Relaxed structures from a DFT study of Ag at the Σ5 (210)[001] symmetric tilt grain boundary in bcc Mo

They can include metastable forms and reference structures, such as a clean host or a free molecule. Learned potentials proposed many of the starting structures, and made any amorphous part.

A periodic cell (AgMo145), relaxed in r2SCAN with the first 21 atoms held:
146
Lattice="12.6031 0 0 0 7.0453 0 0 0 26.1918" pbc="T T T"
Mo 9.452 1.679 0
Mo 4.401 1.765 0.131
Mo 6.965 1.769 0.29
Mo 2.405 4.184 1.033
Mo 5.536 4.225 1.046
Mo 8.645 4.182 1.039
Mo 11.814 4.15 1.012
Mo 0.781 6.439 1.406
Mo 10.29 6.401 1.434
Mo 7.126 6.347 1.508
Mo 3.927 6.376 1.476
Mo 11.779 6.347 24.684
Mo 2.375 6.376 24.716
Mo 5.52 6.439 24.786
Mo 8.614 6.401 24.758
Mo 0.765 4.225 25.146
Mo 3.897 4.184 25.158
Mo 7.091 4.15 25.18
Mo 10.26 4.182 25.152
Mo 11.94 1.769 25.902
Mo 1.901 1.765 26.061
Mo 11.826 1.42 2.273
Mo 2.431 1.412 2.373
Mo 8.667 1.393 2.447
Mo 5.531 1.39 2.484
Mo 0.816 3.531 3.031
Mo 10.245 3.526 3.04
Mo 3.975 3.541 3.074
Mo 7.094 3.528 3.085
Mo 2.381 5.669 3.703
Mo 5.528 5.659 3.741
Mo 8.685 5.656 3.714
Mo 11.84 5.669 3.662
Mo 0.806 0.701 4.411
Mo 3.948 0.702 4.449
Mo 10.27 0.691 4.418
Mo 7.106 0.699 4.463
Mo 2.379 2.837 5.149
Mo 11.835 2.833 5.107
Mo 5.522 2.841 5.194
Mo 8.681 2.836 5.156
Mo 0.807 4.938 5.814
Mo 7.101 4.946 5.85
Mo 10.26 4.941 5.816
Mo 3.95 4.952 5.855
Mo 8.681 0.005 6.54
Mo 11.839 0.005 6.508
Mo 2.374 0.005 6.55
Mo 5.52 0.007 6.577
Mo 0.803 2.113 7.244
Mo 10.258 2.107 7.226
Mo 3.946 2.123 7.27
Mo 7.101 2.115 7.271
Mo 2.376 4.217 7.943
Mo 8.68 4.219 7.924
Mo 11.834 4.215 7.9
Mo 5.525 4.22 7.968
Mo 0.804 6.357 8.64
Mo 10.254 6.361 8.631
Mo 3.949 6.37 8.693
Mo 7.096 6.362 8.665
Mo 2.37 1.388 9.418
Mo 5.527 1.392 9.44
Mo 8.678 1.392 9.376
Mo 11.829 1.391 9.359
Mo 0.769 3.523 10.019
Mo 7.124 3.527 10.038
Mo 10.252 3.522 10
Mo 3.944 3.537 10.057
Mo 8.692 5.665 10.639
Mo 11.817 5.664 10.619
Mo 2.282 5.627 10.709
Mo 5.617 5.628 10.733
Mo 0.862 0.677 11.617
Mo 7.025 0.668 11.639
Mo 10.248 0.709 11.588
Ag 3.945 0.585 12.041
Mo 8.694 2.846 12.05
Mo 11.803 2.845 12.046
Mo 2.322 2.955 12.064
Mo 5.562 2.964 12.075
Mo 10.276 5.267 12.793
Mo 0.189 5.335 13.022
Mo 7.767 5.319 13.059
Mo 2.666 5.264 13.283
Mo 5.281 5.28 13.317
Mo 3.945 2.84 14.148
Mo 0.822 2.865 14.125
Mo 7.058 2.858 14.137
Mo 10.237 2.893 14.109
Mo 8.704 0.626 14.526
Mo 11.774 0.622 14.511
Mo 2.318 0.682 14.646
Mo 5.558 0.684 14.662
Mo 10.23 5.625 15.36
Mo 0.821 5.65 15.503
Mo 7.059 5.649 15.528
Mo 3.94 5.684 15.575
Mo 8.647 3.52 16.141
Mo 11.819 3.525 16.125
Mo 2.38 3.531 16.166
Mo 5.494 3.529 16.181
Mo 0.78 1.397 16.798
Mo 7.085 1.393 16.826
Mo 10.231 1.379 16.763
Mo 3.935 1.406 16.851
Mo 8.664 6.355 17.525
Mo 11.802 6.358 17.507
Mo 2.356 6.356 17.556
Mo 5.513 6.353 17.573
Mo 0.778 4.221 18.24
Mo 10.231 4.22 18.212
Mo 3.937 4.22 18.289
Mo 7.088 4.218 18.274
Mo 2.355 2.114 18.94
Mo 8.655 2.115 18.932
Mo 11.8 2.117 18.912
Mo 5.512 2.112 18.961
Mo 0.773 0.008 19.628
Mo 10.223 0.004 19.615
Mo 3.937 0.005 19.675
Mo 7.087 0.007 19.673
Mo 11.8 4.947 20.331
Mo 2.355 4.945 20.362
Mo 5.512 4.938 20.386
Mo 8.655 4.941 20.358
Mo 0.771 2.839 21.009
Mo 10.223 2.838 21.01
Mo 3.929 2.836 21.065
Mo 7.08 2.835 21.076
Mo 11.797 0.698 21.728
Mo 2.357 0.698 21.754
Mo 5.508 0.698 21.791
Mo 8.645 0.697 21.762
Mo 0.774 5.657 22.456
Mo 3.931 5.665 22.503
Mo 7.077 5.673 22.524
Mo 10.223 5.66 22.464
Mo 2.33 3.535 23.13
Mo 8.667 3.533 23.143
Mo 11.813 3.531 23.102
Mo 5.496 3.528 23.165
Mo 0.769 1.388 23.712
Mo 10.242 1.398 23.737
Mo 3.874 1.408 23.827
Mo 7.088 1.424 23.915

A periodic cell (AgMo145), relaxed in r2SCAN with the first 21 atoms held:
146
Lattice="12.6031 0 0 0 7.0453 0 0 0 26.1918" pbc="T T T"
Mo 9.452 1.679 0
Mo 4.401 1.765 0.131
Mo 6.965 1.769 0.29
Mo 2.405 4.184 1.033
Mo 5.536 4.225 1.046
Mo 8.645 4.182 1.039
Mo 11.814 4.15 1.012
Mo 0.781 6.439 1.406
Mo 10.29 6.401 1.434
Mo 7.126 6.347 1.508
Mo 3.927 6.376 1.476
Mo 11.779 6.347 24.684
Mo 2.375 6.376 24.716
Mo 5.52 6.439 24.786
Mo 8.614 6.401 24.758
Mo 0.765 4.225 25.146
Mo 3.897 4.184 25.158
Mo 7.091 4.15 25.18
Mo 10.26 4.182 25.152
Mo 11.94 1.769 25.902
Mo 1.901 1.765 26.061
Mo 11.82 1.421 2.275
Mo 2.428 1.408 2.365
Mo 5.533 1.39 2.484
Mo 8.662 1.396 2.454
Mo 0.812 3.528 3.028
Mo 10.241 3.529 3.043
Mo 3.977 3.537 3.067
Mo 7.096 3.533 3.092
Mo 2.381 5.667 3.694
Mo 5.532 5.659 3.74
Mo 8.683 5.658 3.724
Mo 11.835 5.67 3.662
Mo 0.801 0.696 4.399
Mo 3.95 0.702 4.449
Mo 10.264 0.697 4.428
Mo 7.107 0.7 4.465
Mo 2.376 2.837 5.129
Mo 11.828 2.835 5.107
Mo 5.531 2.841 5.194
Mo 8.679 2.837 5.176
Mo 0.802 4.943 5.809
Mo 3.955 4.946 5.839
Mo 10.254 4.939 5.822
Mo 7.107 4.953 5.866
Mo 2.377 0.008 6.525
Mo 11.827 0.007 6.507
Mo 5.529 0.008 6.579
Mo 8.683 0.005 6.566
Mo 0.799 2.11 7.219
Mo 3.95 2.117 7.264
Mo 7.103 2.123 7.278
Mo 10.254 2.113 7.252
Mo 2.376 4.219 7.913
Mo 11.828 4.219 7.9
Mo 5.528 4.22 7.968
Mo 8.681 4.219 7.956
Mo 0.798 6.362 8.625
Mo 10.25 6.359 8.646
Mo 3.956 6.361 8.658
Mo 7.102 6.371 8.699
Mo 2.373 1.393 9.368
Mo 5.521 1.39 9.44
Mo 8.682 1.392 9.427
Mo 11.828 1.393 9.358
Mo 0.793 3.523 9.996
Mo 3.92 3.527 10.035
Mo 10.277 3.524 10.023
Mo 7.1 3.54 10.062
Mo 2.357 5.664 10.629
Mo 11.837 5.668 10.625
Mo 5.436 5.623 10.737
Mo 8.771 5.631 10.713
Mo 0.8 0.711 11.581
Mo 4.017 0.668 11.634
Mo 10.182 0.673 11.621
Ag 7.091 0.583 12.044
Mo 11.84 2.841 12.043
Mo 2.344 2.851 12.047
Mo 5.476 2.961 12.073
Mo 8.718 2.951 12.068
Mo 0.766 5.271 12.788
Mo 10.847 5.307 13.025
Mo 3.268 5.331 13.052
Mo 5.749 5.271 13.324
Mo 8.362 5.264 13.28
Mo 7.085 2.834 14.15
Mo 0.787 2.892 14.106
Mo 3.969 2.857 14.132
Mo 10.204 2.854 14.131
Mo 2.316 0.623 14.52
Mo 11.848 0.616 14.508
Mo 5.463 0.683 14.662
Mo 8.701 0.673 14.655
Mo 0.781 5.622 15.356
Mo 3.96 5.648 15.525
Mo 10.194 5.642 15.505
Mo 7.08 5.679 15.578
Mo 2.366 3.52 16.131
Mo 11.795 3.519 16.127
Mo 5.521 3.525 16.18
Mo 8.634 3.523 16.173
Mo 0.776 1.377 16.755
Mo 3.927 1.393 16.819
Mo 10.227 1.389 16.807
Mo 7.076 1.4 16.857
Mo 2.347 6.355 17.516
Mo 11.81 6.353 17.506
Mo 5.501 6.349 17.572
Mo 8.654 6.348 17.565
Mo 0.778 4.216 18.205
Mo 10.231 4.216 18.247
Mo 3.926 4.217 18.264
Mo 7.076 4.215 18.299
Mo 2.349 2.115 18.92
Mo 11.803 2.112 18.913
Mo 5.498 2.109 18.959
Mo 8.651 2.108 18.952
Mo 0.777 0.003 19.605
Mo 10.227 0.002 19.638
Mo 3.922 0.004 19.657
Mo 7.073 0.001 19.691
Mo 2.351 4.944 20.345
Mo 11.804 4.943 20.331
Mo 5.5 4.936 20.385
Mo 8.652 4.936 20.375
Mo 0.773 2.837 20.993
Mo 10.225 2.833 21.026
Mo 3.92 2.834 21.053
Mo 7.071 2.833 21.088
Mo 2.353 0.698 21.744
Mo 11.801 0.696 21.728
Mo 5.498 0.696 21.79
Mo 8.639 0.693 21.774
Mo 0.775 5.656 22.448
Mo 3.923 5.665 22.493
Mo 7.071 5.669 22.533
Mo 10.224 5.657 22.472
Mo 2.329 3.537 23.122
Mo 11.814 3.529 23.103
Mo 5.49 3.527 23.166
Mo 8.665 3.528 23.152
Mo 0.768 1.388 23.709
Mo 10.242 1.396 23.741
Mo 3.87 1.408 23.822
Mo 7.081 1.422 23.919

A periodic cell (AgMo145), relaxed in r2SCAN with the first 21 atoms held:
146
Lattice="12.6031 0 0 0 7.0453 0 0 0 26.1918" pbc="T T T"
Mo 9.452 1.679 0
Mo 4.401 1.765 0.131
Mo 6.965 1.769 0.29
Mo 2.405 4.184 1.033
Mo 5.536 4.225 1.046
Mo 8.645 4.182 1.039
Mo 11.814 4.15 1.012
Mo 0.781 6.439 1.406
Mo 10.29 6.401 1.434
Mo 7.126 6.347 1.508
Mo 3.927 6.376 1.476
Mo 11.779 6.347 24.684
Mo 2.375 6.376 24.716
Mo 5.52 6.439 24.786
Mo 8.614 6.401 24.758
Mo 0.765 4.225 25.146
Mo 3.897 4.184 25.158
Mo 7.091 4.15 25.18
Mo 10.26 4.182 25.152
Mo 11.94 1.769 25.902
Mo 1.901 1.765 26.061
Mo 11.815 1.424 2.283
Mo 2.422 1.407 2.363
Mo 5.532 1.387 2.476
Mo 8.666 1.396 2.454
Mo 0.808 3.529 3.03
Mo 3.973 3.533 3.063
Mo 7.098 3.528 3.085
Mo 10.243 3.535 3.052
Mo 2.373 5.665 3.692
Mo 5.531 5.656 3.73
Mo 8.687 5.658 3.726
Mo 11.831 5.672 3.672
Mo 0.795 0.7 4.41
Mo 3.943 0.694 4.435
Mo 10.265 0.697 4.431
Mo 7.109 0.699 4.463
Mo 2.369 2.834 5.127
Mo 11.826 2.837 5.127
Mo 5.528 2.84 5.173
Mo 8.686 2.835 5.177
Mo 0.794 4.938 5.813
Mo 3.948 4.947 5.832
Mo 10.258 4.945 5.84
Mo 7.11 4.944 5.85
Mo 2.362 0.005 6.524
Mo 11.827 0.005 6.531
Mo 5.53 0.006 6.551
Mo 8.69 0.002 6.57
Mo 0.792 2.112 7.244
Mo 3.944 2.109 7.236
Mo 7.106 2.114 7.272
Mo 10.255 2.119 7.26
Mo 2.367 4.216 7.908
Mo 5.528 4.218 7.934
Mo 11.826 4.216 7.932
Mo 8.682 4.216 7.96
Mo 0.79 6.357 8.638
Mo 3.947 6.363 8.64
Mo 7.109 6.36 8.666
Mo 10.252 6.367 8.681
Mo 2.369 1.39 9.367
Mo 5.524 1.393 9.384
Mo 8.674 1.385 9.433
Mo 11.827 1.387 9.407
Mo 0.818 3.522 10.016
Mo 3.938 3.523 10.007
Mo 7.071 3.526 10.039
Mo 10.25 3.533 10.048
Mo 2.377 5.665 10.623
Mo 5.504 5.663 10.642
Mo 8.59 5.62 10.735
Mo 11.913 5.631 10.699
Mo 0.725 0.68 11.614
Mo 3.95 0.709 11.597
Mo 7.169 0.668 11.64
Ag 10.239 0.588 12.039
Mo 2.381 2.843 12.046
Mo 5.492 2.856 12.053
Mo 8.626 2.967 12.074
Mo 11.865 2.951 12.06
Mo 3.891 5.272 12.802
Mo 1.363 5.326 13.014
Mo 6.391 5.349 13.069
Mo 8.872 5.282 13.328
Mo 11.486 5.263 13.261
Mo 10.229 2.839 14.145
Mo 0.751 2.865 14.125
Mo 3.937 2.897 14.112
Mo 7.114 2.865 14.134
Mo 2.393 0.618 14.511
Mo 5.461 0.633 14.532
Mo 11.854 0.677 14.642
Mo 8.603 0.688 14.655
Mo 3.935 5.625 15.37
Mo 0.743 5.646 15.496
Mo 7.101 5.652 15.536
Mo 10.227 5.684 15.569
Mo 2.343 3.522 16.131
Mo 5.513 3.52 16.146
Mo 8.665 3.531 16.176
Mo 11.782 3.529 16.162
Mo 0.777 1.394 16.797
Mo 3.927 1.379 16.773
Mo 7.071 1.396 16.826
Mo 10.223 1.406 16.841
Mo 2.359 6.356 17.512
Mo 5.493 6.356 17.533
Mo 11.805 6.355 17.549
Mo 8.645 6.355 17.566
Mo 0.781 4.22 18.238
Mo 3.929 4.218 18.226
Mo 7.069 4.219 18.276
Mo 10.223 4.219 18.277
Mo 2.356 2.116 18.92
Mo 5.495 2.116 18.938
Mo 11.802 2.112 18.934
Mo 8.639 2.112 18.952
Mo 0.786 0.008 19.627
Mo 3.929 0.004 19.631
Mo 7.061 0.008 19.674
Mo 10.216 0.004 19.658
Mo 2.357 4.945 20.344
Mo 11.803 4.945 20.35
Mo 5.497 4.94 20.368
Mo 8.641 4.941 20.376
Mo 0.777 2.839 21.008
Mo 3.923 2.836 21.036
Mo 10.217 2.837 21.039
Mo 7.064 2.836 21.077
Mo 2.359 0.699 21.744
Mo 11.799 0.696 21.739
Mo 5.495 0.7 21.779
Mo 8.631 0.695 21.774
Mo 0.777 5.658 22.456
Mo 3.926 5.667 22.485
Mo 7.066 5.673 22.525
Mo 10.219 5.658 22.482
Mo 2.331 3.538 23.122
Mo 11.814 3.528 23.111
Mo 5.489 3.533 23.156
Mo 8.661 3.53 23.151
Mo 0.77 1.388 23.712
Mo 10.239 1.397 23.745
Mo 3.873 1.409 23.818
Mo 7.078 1.424 23.916

A periodic cell (AgMo145), relaxed in r2SCAN with the first 21 atoms held:
146
Lattice="12.6031 0 0 0 7.0453 0 0 0 26.1918" pbc="T T T"
Mo 9.452 1.679 0
Mo 4.401 1.765 0.131
Mo 6.965 1.769 0.29
Mo 2.405 4.184 1.033
Mo 5.536 4.225 1.046
Mo 8.645 4.182 1.039
Mo 11.814 4.15 1.012
Mo 0.781 6.439 1.406
Mo 10.29 6.401 1.434
Mo 7.126 6.347 1.508
Mo 3.927 6.376 1.476
Mo 11.779 6.347 24.684
Mo 2.375 6.376 24.716
Mo 5.52 6.439 24.786
Mo 8.614 6.401 24.758
Mo 0.765 4.225 25.146
Mo 3.897 4.184 25.158
Mo 7.091 4.15 25.18
Mo 10.26 4.182 25.152
Mo 11.94 1.769 25.902
Mo 1.901 1.765 26.061
Mo 11.82 1.42 2.276
Mo 2.428 1.408 2.37
Mo 5.532 1.387 2.484
Mo 8.662 1.393 2.452
Mo 0.814 3.526 3.026
Mo 10.242 3.527 3.042
Mo 3.975 3.536 3.071
Mo 7.095 3.527 3.088
Mo 2.38 5.664 3.7
Mo 5.529 5.655 3.744
Mo 8.682 5.654 3.722
Mo 11.835 5.668 3.661
Mo 0.801 0.695 4.402
Mo 3.947 0.696 4.447
Mo 10.264 0.69 4.419
Mo 7.103 0.696 4.468
Mo 2.379 2.832 5.139
Mo 11.83 2.83 5.106
Mo 5.527 2.837 5.199
Mo 8.678 2.833 5.169
Mo 0.803 4.935 5.808
Mo 10.255 4.937 5.822
Mo 3.952 4.944 5.851
Mo 7.101 4.942 5.857
Mo 11.832 0.001 6.508
Mo 2.376 7.044 6.541
Mo 5.525 0 6.587
Mo 8.677 0 6.558
Mo 0.801 2.107 7.235
Mo 10.252 2.105 7.24
Mo 3.95 2.11 7.269
Mo 7.098 2.114 7.282
Mo 2.377 4.207 7.928
Mo 11.831 4.207 7.892
Mo 5.527 4.216 7.99
Mo 8.679 4.213 7.95
Mo 0.793 6.345 8.624
Mo 10.238 6.357 8.632
Mo 3.951 6.358 8.676
Mo 7.093 6.356 8.682
Mo 2.365 1.38 9.383
Mo 5.522 1.377 9.437
Mo 8.677 1.389 9.395
Mo 11.829 1.395 9.352
Mo 0.788 3.52 10.012
Mo 10.273 3.514 10.017
Mo 3.934 3.513 10.055
Mo 7.11 3.525 10.06
Mo 11.817 5.669 10.579
Mo 2.38 5.647 10.658
Mo 8.717 5.643 10.696
Mo 5.523 5.62 10.827
Mo 0.807 0.692 11.556
Mo 10.198 0.676 11.625
Mo 3.976 0.631 11.704
Mo 7.061 0.63 11.682
Mo 11.845 2.777 12.049
Mo 2.338 2.832 12.059
Mo 5.52 2.912 12.082
Mo 8.703 2.869 12.058
Ag 0.608 5.187 12.788
Mo 10.569 5.231 12.887
Mo 3.17 5.374 13.14
Mo 8.122 5.319 13.177
Mo 5.611 5.307 13.387
Mo 0.79 2.77 14.136
Mo 7.068 2.845 14.14
Mo 3.959 2.896 14.139
Mo 10.204 2.872 14.128
Mo 11.81 0.616 14.528
Mo 2.348 0.68 14.614
Mo 5.503 0.721 14.6
Mo 8.668 0.673 14.559
Mo 0.799 5.635 15.438
Mo 10.175 5.641 15.418
Mo 3.953 5.675 15.555
Mo 7.083 5.67 15.583
Mo 2.36 3.545 16.148
Mo 11.8 3.53 16.124
Mo 5.514 3.535 16.191
Mo 8.633 3.518 16.162
Mo 0.771 1.393 16.788
Mo 3.92 1.414 16.823
Mo 7.077 1.401 16.841
Mo 10.233 1.382 16.779
Mo 2.336 6.364 17.525
Mo 8.663 6.357 17.543
Mo 11.817 6.351 17.483
Mo 5.503 6.365 17.571
Mo 0.776 4.223 18.223
Mo 10.229 4.22 18.223
Mo 3.928 4.224 18.271
Mo 7.08 4.219 18.296
Mo 2.351 2.118 18.929
Mo 8.65 2.113 18.942
Mo 11.801 2.112 18.909
Mo 5.504 2.115 18.965
Mo 0.774 0.007 19.615
Mo 10.223 0.006 19.624
Mo 3.927 0.011 19.663
Mo 7.079 0.007 19.682
Mo 2.351 4.949 20.348
Mo 11.802 4.948 20.325
Mo 5.503 4.944 20.385
Mo 8.653 4.942 20.366
Mo 0.77 2.84 21.002
Mo 10.222 2.84 21.018
Mo 3.923 2.84 21.058
Mo 7.074 2.834 21.083
Mo 2.353 0.701 21.749
Mo 11.798 0.698 21.727
Mo 5.502 0.699 21.792
Mo 8.641 0.696 21.767
Mo 0.773 5.659 22.45
Mo 3.925 5.668 22.498
Mo 7.073 5.671 22.528
Mo 10.222 5.66 22.469
Mo 2.328 3.538 23.124
Mo 8.667 3.53 23.148
Mo 11.814 3.532 23.1
Mo 5.492 3.529 23.164
Mo 0.768 1.388 23.711
Mo 10.243 1.397 23.738
Mo 3.872 1.409 23.823
Mo 7.084 1.422 23.918

A periodic cell (AgMo145), relaxed in r2SCAN with the first 21 atoms held:
146
Lattice="12.6031 0 0 0 7.0453 0 0 0 26.1918" pbc="T T T"
Mo 9.452 1.679 0
Mo 4.401 1.765 0.131
Mo 6.965 1.769 0.29
Mo 2.405 4.184 1.033
Mo 5.536 4.225 1.046
Mo 8.645 4.182 1.039
Mo 11.814 4.15 1.012
Mo 0.781 6.439 1.406
Mo 10.29 6.401 1.434
Mo 7.126 6.347 1.508
Mo 3.927 6.376 1.476
Mo 11.779 6.347 24.684
Mo 2.375 6.376 24.716
Mo 5.52 6.439 24.786
Mo 8.614 6.401 24.758
Mo 0.765 4.225 25.146
Mo 3.897 4.184 25.158
Mo 7.091 4.15 25.18
Mo 10.26 4.182 25.152
Mo 11.94 1.769 25.902
Mo 1.901 1.765 26.061
Mo 11.818 1.419 2.275
Mo 2.427 1.407 2.37
Mo 5.531 1.385 2.483
Mo 8.662 1.393 2.451
Mo 0.813 3.527 3.029
Mo 10.242 3.525 3.039
Mo 3.976 3.533 3.069
Mo 7.095 3.527 3.089
Mo 2.38 5.664 3.701
Mo 5.529 5.654 3.745
Mo 8.681 5.653 3.721
Mo 11.836 5.666 3.662
Mo 0.803 0.693 4.401
Mo 10.266 0.689 4.42
Mo 3.948 0.696 4.452
Mo 7.104 0.693 4.464
Mo 2.378 2.833 5.142
Mo 11.831 2.828 5.106
Mo 5.525 2.836 5.198
Mo 8.676 2.829 5.166
Mo 0.805 4.936 5.813
Mo 3.952 4.94 5.846
Mo 10.256 4.933 5.817
Mo 7.102 4.943 5.862
Mo 2.377 0 6.541
Mo 11.83 7.044 6.508
Mo 5.521 7.044 6.587
Mo 8.679 7.042 6.557
Mo 0.801 2.104 7.232
Mo 10.252 2.105 7.243
Mo 3.947 2.111 7.273
Mo 7.096 2.107 7.278
Mo 2.374 4.212 7.939
Mo 8.677 4.206 7.942
Mo 11.828 4.205 7.891
Mo 5.524 4.213 7.988
Mo 10.256 6.343 8.632
Mo 0.811 6.355 8.626
Mo 3.954 6.351 8.677
Mo 7.096 6.356 8.683
Mo 2.37 1.386 9.384
Mo 5.522 1.374 9.438
Mo 8.68 1.379 9.391
Mo 11.82 1.393 9.352
Mo 0.767 3.512 10.009
Mo 10.252 3.517 10.018
Mo 3.93 3.52 10.054
Mo 7.105 3.511 10.062
Mo 11.832 5.667 10.576
Mo 2.329 5.641 10.687
Mo 8.665 5.646 10.671
Mo 5.519 5.617 10.828
Mo 0.845 0.678 11.621
Mo 10.236 0.688 11.563
Mo 3.977 0.629 11.675
Mo 7.064 0.623 11.709
Mo 8.697 2.821 12.063
Mo 11.798 2.776 12.05
Mo 2.332 2.874 12.052
Mo 5.513 2.908 12.082
Ag 10.446 5.18 12.791
Mo 0.482 5.249 12.877
Mo 2.925 5.326 13.167
Mo 7.885 5.347 13.164
Mo 5.435 5.302 13.388
Mo 3.956 2.846 14.137
Mo 10.233 2.766 14.14
Mo 0.816 2.878 14.121
Mo 7.062 2.884 14.144
Mo 11.816 0.615 14.529
Mo 2.351 0.672 14.547
Mo 5.515 0.716 14.604
Mo 8.674 0.679 14.623
Mo 0.841 5.638 15.413
Mo 10.214 5.632 15.441
Mo 3.937 5.668 15.578
Mo 7.065 5.671 15.561
Mo 11.812 3.528 16.126
Mo 2.38 3.518 16.152
Mo 5.499 3.531 16.193
Mo 8.649 3.541 16.156
Mo 0.772 1.383 16.77
Mo 3.932 1.4 16.834
Mo 7.092 1.409 16.831
Mo 10.233 1.388 16.795
Mo 2.346 6.358 17.532
Mo 8.674 6.357 17.536
Mo 11.794 6.351 17.483
Mo 5.51 6.362 17.572
Mo 0.779 4.219 18.214
Mo 10.232 4.221 18.23
Mo 3.933 4.219 18.286
Mo 7.085 4.22 18.283
Mo 2.354 2.114 18.93
Mo 8.653 2.113 18.94
Mo 11.801 2.111 18.91
Mo 5.504 2.113 18.965
Mo 0.775 0.005 19.613
Mo 10.225 0.004 19.626
Mo 3.929 0.006 19.666
Mo 7.082 0.008 19.68
Mo 11.802 4.947 20.325
Mo 2.351 4.945 20.352
Mo 5.506 4.941 20.386
Mo 8.654 4.941 20.362
Mo 0.773 2.84 21
Mo 10.224 2.837 21.02
Mo 3.925 2.835 21.06
Mo 7.075 2.837 21.081
Mo 2.355 0.698 21.748
Mo 11.8 0.697 21.727
Mo 5.503 0.697 21.792
Mo 8.643 0.697 21.768
Mo 0.775 5.657 22.452
Mo 3.927 5.664 22.498
Mo 7.075 5.671 22.529
Mo 10.225 5.659 22.467
Mo 2.328 3.534 23.125
Mo 8.666 3.532 23.146
Mo 11.813 3.531 23.1
Mo 5.494 3.528 23.165
Mo 0.768 1.388 23.71
Mo 10.242 1.397 23.739
Mo 3.872 1.407 23.825
Mo 7.084 1.422 23.917

A periodic cell (AgMo145), relaxed in r2SCAN with the first 21 atoms held:
146
Lattice="12.6031 0 0 0 7.0453 0 0 0 26.1918" pbc="T T T"
Mo 9.452 1.679 0
Mo 4.401 1.765 0.131
Mo 6.965 1.769 0.29
Mo 2.405 4.184 1.033
Mo 5.536 4.225 1.046
Mo 8.645 4.182 1.039
Mo 11.814 4.15 1.012
Mo 0.781 6.439 1.406
Mo 10.29 6.401 1.434
Mo 7.126 6.347 1.508
Mo 3.927 6.376 1.476
Mo 11.779 6.347 24.684
Mo 2.375 6.376 24.716
Mo 5.52 6.439 24.786
Mo 8.614 6.401 24.758
Mo 0.765 4.225 25.146
Mo 3.897 4.184 25.158
Mo 7.091 4.15 25.18
Mo 10.26 4.182 25.152
Mo 11.94 1.769 25.902
Mo 1.901 1.765 26.061
Mo 11.821 1.422 2.275
Mo 2.429 1.412 2.371
Mo 8.662 1.395 2.449
Mo 5.529 1.391 2.483
Mo 0.814 3.533 3.033
Mo 10.244 3.529 3.04
Mo 3.973 3.541 3.074
Mo 7.092 3.529 3.086
Mo 2.379 5.671 3.704
Mo 5.527 5.66 3.741
Mo 8.683 5.657 3.716
Mo 11.838 5.673 3.662
Mo 0.804 0.702 4.407
Mo 10.268 0.695 4.417
Mo 3.945 0.702 4.45
Mo 7.103 0.698 4.46
Mo 2.376 2.84 5.146
Mo 11.833 2.839 5.11
Mo 5.523 2.844 5.194
Mo 8.679 2.837 5.159
Mo 0.805 4.944 5.82
Mo 10.258 4.944 5.814
Mo 7.098 4.948 5.853
Mo 3.947 4.95 5.856
Mo 2.374 0.008 6.549
Mo 8.678 0.007 6.542
Mo 11.838 0.011 6.511
Mo 5.517 0.009 6.581
Mo 0.801 2.118 7.244
Mo 10.255 2.115 7.234
Mo 3.943 2.116 7.277
Mo 7.098 2.115 7.27
Mo 8.678 4.221 7.92
Mo 11.835 4.222 7.905
Mo 2.375 4.225 7.951
Mo 5.523 4.222 7.982
Mo 0.817 6.363 8.646
Mo 10.252 6.366 8.624
Mo 3.933 6.354 8.705
Mo 7.088 6.361 8.669
Mo 2.374 1.393 9.388
Mo 5.512 1.385 9.427
Mo 8.674 1.403 9.367
Mo 11.836 1.414 9.36
Mo 0.786 3.547 10.029
Mo 7.118 3.52 10.047
Mo 10.241 3.533 10.003
Mo 3.946 3.531 10.064
Mo 8.681 5.67 10.626
Mo 11.805 5.674 10.616
Mo 2.348 5.638 10.746
Mo 5.58 5.641 10.788
Mo 0.805 0.697 11.557
Mo 10.252 0.716 11.596
Mo 3.947 0.618 11.663
Mo 7.083 0.67 11.653
Mo 2.361 2.774 12.048
Mo 8.69 2.846 12.057
Mo 5.546 2.882 12.074
Mo 11.795 2.893 12.053
Mo 10.202 5.301 12.811
Mo 7.691 5.321 13.043
Mo 0.061 5.379 12.973
Mo 5.243 5.249 13.325
Ag 2.6 5.177 13.399
Mo 0.809 2.823 14.126
Mo 3.923 2.772 14.14
Mo 7.055 2.867 14.144
Mo 10.228 2.906 14.113
Mo 8.698 0.633 14.523
Mo 11.785 0.62 14.484
Mo 2.349 0.69 14.616
Mo 5.565 0.68 14.578
Mo 10.221 5.614 15.369
Mo 0.773 5.648 15.501
Mo 7.051 5.641 15.514
Mo 3.952 5.669 15.617
Mo 8.642 3.516 16.148
Mo 11.814 3.511 16.129
Mo 2.364 3.521 16.162
Mo 5.484 3.513 16.184
Mo 0.786 1.38 16.791
Mo 3.93 1.396 16.834
Mo 7.083 1.384 16.819
Mo 10.231 1.372 16.762
Mo 2.361 6.346 17.546
Mo 8.665 6.349 17.526
Mo 11.806 6.355 17.503
Mo 5.524 6.355 17.569
Mo 0.778 4.207 18.238
Mo 10.229 4.211 18.213
Mo 3.935 4.206 18.291
Mo 7.084 4.21 18.266
Mo 2.355 2.107 18.936
Mo 8.653 2.109 18.93
Mo 11.798 2.107 18.913
Mo 5.511 2.104 18.961
Mo 0.774 7.043 19.623
Mo 10.221 7.042 19.614
Mo 3.935 -0.001 19.667
Mo 7.085 7.045 19.671
Mo 11.8 4.942 20.328
Mo 2.355 4.94 20.358
Mo 5.511 4.936 20.381
Mo 8.655 4.935 20.36
Mo 0.77 2.832 21.008
Mo 10.222 2.832 21.012
Mo 3.928 2.829 21.065
Mo 7.078 2.831 21.073
Mo 11.798 0.693 21.728
Mo 2.358 0.693 21.753
Mo 5.508 0.693 21.791
Mo 8.644 0.692 21.759
Mo 0.773 5.653 22.454
Mo 3.93 5.661 22.499
Mo 7.077 5.668 22.523
Mo 10.223 5.655 22.462
Mo 2.331 3.531 23.129
Mo 8.667 3.527 23.144
Mo 11.814 3.527 23.101
Mo 5.495 3.526 23.163
Mo 0.769 1.385 23.712
Mo 10.241 1.393 23.738
Mo 3.874 1.404 23.826
Mo 7.085 1.42 23.913
